Fr2K2BrCl3 (Pm)

Fr2K2BrCl3 was derived from FrKI2 (R-3m; itself a constructed crystal) by replacing I by Cl, then replacing 25% of the Cl by Br in an ordered pattern.

Method
r2SCAN: meta-GGA DFT (our DFT code), gave the structure
HSE06: hybrid DFT (VASP), relaxed for itself
PBEsol: plane-wave DFT (our DFT code), relaxed for itself

Computing times, on virtual CPUs of a shared AMD EPYC server
Method | k-points | One run
r2SCAN (our DFT code) | 6×4×4 | 2 min on 1 CPU
PBEsol (our DFT code) | 6×4×4 | 1.8 min on 1 CPU
HSE06 (VASP) | 3×2×2 | not given
One run is the wall time to compute the 8-atom cell from scratch, at fixed geometry with those k-points, plus any analysis of its bands, orbitals and charges, which differs between methods. Semilocal runs correct the energies, forces and stresses of HSE06 (VASP) for a coarse k-mesh, and a single run's time leaves them out.

The formation energy's elemental references include the Br2 molecule. The HSE06 k-mesh is coarse, which can put its gap about 0.05 eV off.

Structure
The crystal is monoclinic (Pm). Its primitive cell in extended XYZ format, in Å:
8
Lattice="-2.3782 4.1191 0 7.1401 4.1224 -0.0016 -2.3787 -1.3734 -8.01" pbc="T T T"
K -2.334 1.399 -4.062
K 2.339 1.351 -4.034
Br 4.76 2.748 -2.281
Cl 0.001 2.747 -2.276
Cl 0.004 0.002 -5.716
Cl 2.378 4.119 -5.76
Fr -2.338 -1.35 -7.98
Fr -0.04 2.723 -7.946

Stability
At 0 K, r2SCAN finds no imaginary vibration at the zone centre. Its r2SCAN energy of mixing from FrKCl2 and FrKBr2 in the R-3m structure is +3 meV/atom.

Properties
Property | Method and value
Band gap (eV) | r2SCAN gives 4.85, HSE06 gives 5.47, PBEsol gives 4.28
Formation energy (eV/atom) | r2SCAN gives −2.145, HSE06 gives −1.974, PBEsol gives −1.912
Volume per atom (Å³) | r2SCAN gives 39.27, HSE06 gives 40.01, PBEsol gives 37.86
Mean static permittivity | r2SCAN gives 5.5, PBEsol gives 6.2
Bulk modulus (GPa) | PBEsol gives 15

In r2SCAN the gap is direct in this ordered cell; the valence edge is mainly Br p.